Relaxed structures: CdIn4Sb4Se

One point defect at a time was put into CdIn4Sb4Se: Sb-on-In antisite (site 4 of 4); Sb vacancy (site 1 of 4); Ar interstitial. The perfect cell has 30 atoms. Its lattice was held, and the atoms relaxed.

CdIn4Sb4Se (Cm), relaxed in PBEsol (VASP):
{"group": "Cm", "cell": {"a": 7.917, "b": 4.571, "c": 18.694, "beta": 98.12}, "sites": [["Cd", "2a", 0.0007, 0, 0.0012], ["In", "2a", 0.1, 0.5, 0.7995], ["In", "2a", 0.1981, 0, 0.5949], ["In", "2a", 0.2969, 0.5, 0.3904], ["In", "2a", 0.3954, 0, 0.1869], ["Sb", "2a", 0.0488, 0.5, 0.6469], ["Sb", "2a", 0.1476, 0, 0.4423], ["Sb", "2a", 0.2456, 0.5, 0.2378], ["Sb", "2a", 0.4506, 0.5, 0.8515], ["Se", "2a", 0.3485, 0, 0.0448]]}

A neutral Sb-on-In antisite (site 4 of 4) in CdIn4Sb4Se (Cm), 30-atom cell, spin-polarized, relaxed in PBEsol (VASP):
30
Lattice="0 7.9171 0 6.8564 3.9585 0 -2.2855 -1.3195 -18.5069" pbc="T T T"
Sb 2.277 6.593 -15.764
Sb -0.004 2.642 -15.747
Sb 4.571 10.552 -15.747
In 0.002 5.279 -14.818
In 4.563 5.279 -14.833
In 2.282 9.229 -14.833
Sb 2.286 1.32 -12.008
Sb 0.003 5.28 -12
Sb 4.572 5.278 -12.008
In -0.001 0.003 -11.085
In 2.288 3.957 -11.085
In 4.573 7.918 -11.088
Sb -0.072 0.047 -8.258
Sb 2.29 3.873 -8.258
Sb 4.644 7.959 -8.26
In 0.004 2.646 -7.2
Sb 2.284 6.597 -7.205
In 4.579 10.556 -7.2
Sb -0.008 2.637 -4.381
Sb 4.565 10.551 -4.381
Sb 2.272 6.59 -4.217
In 2.279 1.341 -3.413
In -0.031 5.26 -3.401
In 4.586 5.262 -3.413
Se 2.291 1.35 -0.791
Se -0.014 5.27 -0.778
Se 4.6 5.268 -0.791
Cd 2.296 3.978 -0.001
Cd 0.022 7.917 -0.001
Cd 4.563 7.913 -0.014

A neutral Sb vacancy (site 1 of 4) in CdIn4Sb4Se (Cm), 30-atom cell, relaxed in PBEsol (VASP):
29
Lattice="0 7.9171 0 6.8564 3.9585 0 -2.2855 -1.3195 -18.5069" pbc="T T T"
Sb 4.551 2.627 -15.714
Sb 0.001 2.676 -15.701
Sb 2.318 6.58 -15.701
In 2.248 1.298 -14.684
In 0.002 5.331 -14.674
In 4.618 5.253 -14.674
Sb 2.247 1.297 -11.821
Sb -0.003 5.321 -11.811
Sb 4.607 5.254 -11.811
In 2.283 3.956 -10.852
In 4.567 7.917 -10.852
In 0.003 0.002 -10.598
Sb 2.288 3.945 -8.048
Sb 4.56 7.926 -8.048
In -0.016 2.168 -7.508
In 4.999 2.886 -7.503
In 1.87 6.819 -7.508
Sb 0.003 2.625 -4.594
Sb 4.578 2.643 -4.593
Sb 2.275 6.607 -4.594
In 2.263 1.307 -3.573
In -0.001 5.302 -3.589
In 4.591 5.265 -3.589
Se 2.294 1.324 -0.88
Se 0.002 5.264 -0.898
Se 4.56 5.287 -0.898
Cd 2.285 3.966 -0.021
Cd 6.85 3.955 -0.036
Cd 4.578 7.913 -0.021

A neutral Ar interstitial in CdIn4Sb4Se (Cm), 30-atom cell, relaxed in PBEsol (VASP):
31
Lattice="0 7.9171 0 6.8564 3.9585 0 -2.2855 -1.3195 -18.5069" pbc="T T T"
Cd 2.486 6.705 -18.357
Cd 0.012 2.41 -18.345
Cd -0.818 5.762 -18.238
Sb 4.807 10.424 -15.823
Sb 0.189 2.57 -15.611
Sb 2.421 6.462 -15.624
In 4.765 5.144 -14.788
In 2.516 9.122 -14.79
In 0.125 5.194 -14.6
Sb 4.59 5.239 -11.962
Sb 2.367 9.225 -11.963
Sb 0.064 5.243 -11.816
In 0.048 7.935 -11.028
In 4.608 7.871 -10.953
In 2.356 3.904 -10.914
Sb -0.106 0.079 -8.223
Sb 2.204 3.976 -8.106
Sb 4.503 7.974 -8.134
In 2.169 6.664 -7.31
In 4.517 2.704 -7.163
In -0.099 2.668 -7.147
Sb 1.94 6.79 -4.52
Sb -0.259 2.686 -4.329
Sb 4.407 2.831 -4.341
In 2.14 1.47 -3.477
In -0.205 5.326 -3.458
In 4.135 5.522 -3.455
Ar 6.301 4.282 -1.45
Se 0.112 4.96 -0.862
Se 2.622 9.307 -0.879
Se 3.644 5.811 -0.849
